Relaxed structures from a DFT study of gaseous Al(NEt2)3; name: tris(diethylamido)aluminium

They can include metastable forms and fragments. An ion may have rearranged or come apart. Learned potentials proposed many of the starting structures.

The neutral form of Al(NEt2)3 (1 Al, 12 C, 30 H and 3 N atoms, singlet), relaxed in ωB97X-D3(BJ):
46
pbc="F F F"
Al 0.133 0.002 -0.064
C -2.469 -0.284 -1.849
C -2.678 0.534 -0.581
N -1.43 0.848 0.092
C -1.534 1.947 1.043
C -2.331 1.61 2.305
H -1.802 0.248 -2.548
H -3.427 -0.463 -2.362
H -2.015 -1.262 -1.63
H -3.188 1.482 -0.846
H -3.384 -0.007 0.083
H -0.515 2.252 1.339
H -1.99 2.83 0.55
H -2.361 2.47 2.994
H -1.875 0.759 2.835
H -3.371 1.339 2.066
C 1.042 2.743 -1.418
C 1.869 2.318 -0.21
N 1.644 0.929 0.161
C 2.744 0.332 0.905
C 2.925 0.899 2.315
H 1.259 3.787 -1.696
H 1.272 2.102 -2.286
H -0.036 2.664 -1.215
H 1.664 3.013 0.63
H 2.942 2.449 -0.45
H 2.569 -0.754 0.978
H 3.692 0.456 0.341
H 2.006 0.757 2.909
H 3.147 1.977 2.292
H 3.755 0.398 2.84
C 0.998 -2.648 -2.616
C 1.436 -2.188 -1.224
N 0.341 -1.745 -0.37
C -0.532 -2.821 0.066
C -1.383 -2.435 1.27
H 0.474 -1.834 -3.146
H 0.312 -3.509 -2.563
H 1.867 -2.951 -3.223
H 1.99 -3.01 -0.727
H 2.152 -1.356 -1.333
H -1.201 -3.171 -0.747
H 0.091 -3.698 0.335
H -1.995 -3.287 1.606
H -0.744 -2.121 2.112
H -2.063 -1.603 1.035

The cation of Al(NEt2)3 (1 Al, 12 C, 30 H and 3 N atoms, charge +1, doublet), relaxed in ωB97X-D3(BJ):
46
pbc="F F F"
Al 0.011 0.006 0.002
C -2.667 0.074 -1.461
C -2.656 0.934 -0.204
N -1.297 1.133 0.303
C -1.14 2.289 1.184
C -1.839 2.144 2.533
H -2.071 0.541 -2.262
H -3.691 -0.059 -1.839
H -2.263 -0.935 -1.277
H -3.09 1.923 -0.436
H -3.31 0.482 0.564
H -0.061 2.466 1.351
H -1.513 3.193 0.667
H -1.661 3.029 3.164
H -1.478 1.253 3.073
H -2.928 2.04 2.409
C 1.285 1.659 -2.209
C 2.197 1.741 -0.995
N 1.699 0.96 0.115
C 2.507 0.917 1.314
C 1.846 0.114 2.422
H 1.713 2.226 -3.048
H 1.169 0.616 -2.549
H 0.293 2.079 -1.987
H 2.314 2.785 -0.642
H 3.222 1.391 -1.221
H 3.492 0.496 1.036
H 2.71 1.961 1.622
H 1.718 -0.938 2.126
H 0.862 0.537 2.688
H 2.462 0.137 3.332
C 1.147 -2.529 -2.583
C 1.493 -2.086 -1.163
N 0.337 -1.676 -0.367
C -0.576 -2.764 -0.014
C -1.44 -2.405 1.188
H 0.625 -1.727 -3.131
H 0.489 -3.411 -2.578
H 2.056 -2.797 -3.143
H 2.024 -2.904 -0.64
H 2.211 -1.247 -1.209
H -1.22 -3.043 -0.868
H 0.025 -3.66 0.225
H -2.114 -3.234 1.45
H -0.816 -2.186 2.069
H -2.078 -1.527 0.992

The anion of Al(NEt2)3 (1 Al, 12 C, 30 H and 3 N atoms, charge -1, doublet), relaxed in ωB97X-D3(BJ):
46
pbc="F F F"
Al -0.118 0.147 -0.956
C -3.675 1.675 -1.138
C -2.928 0.514 -0.464
N -1.582 0.83 -0.047
C -1.474 1.675 1.118
C -1.759 0.957 2.448
H -3.775 2.539 -0.46
H -4.693 1.373 -1.447
H -3.118 2.004 -2.029
H -3.546 0.137 0.381
H -2.876 -0.322 -1.186
H -0.446 2.073 1.158
H -2.142 2.562 1.052
H -1.664 1.646 3.307
H -1.05 0.126 2.59
H -2.777 0.532 2.471
C 2.774 2.587 -1.789
C 1.672 2.386 -0.738
N 1.421 1.007 -0.388
C 2.429 0.381 0.434
C 2.395 0.807 1.911
H 2.912 3.658 -2.028
H 3.744 2.196 -1.438
H 2.506 2.051 -2.713
H 0.735 2.812 -1.141
H 1.917 3.003 0.156
H 2.276 -0.71 0.39
H 3.455 0.561 0.043
H 1.418 0.558 2.355
H 2.543 1.895 2.023
H 3.183 0.299 2.496
C 0.101 -2.706 1.653
C -0.719 -2.358 0.399
N 0.028 -1.67 -0.627
C 0.936 -2.491 -1.393
C 0.254 -3.433 -2.396
H 0.504 -1.788 2.109
H 0.955 -3.36 1.412
H -0.518 -3.226 2.407
H -1.185 -3.294 0.018
H -1.555 -1.708 0.706
H 1.608 -1.82 -1.958
H 1.603 -3.095 -0.738
H 0.997 -4.022 -2.965
H -0.42 -4.145 -1.891
H -0.347 -2.843 -3.107
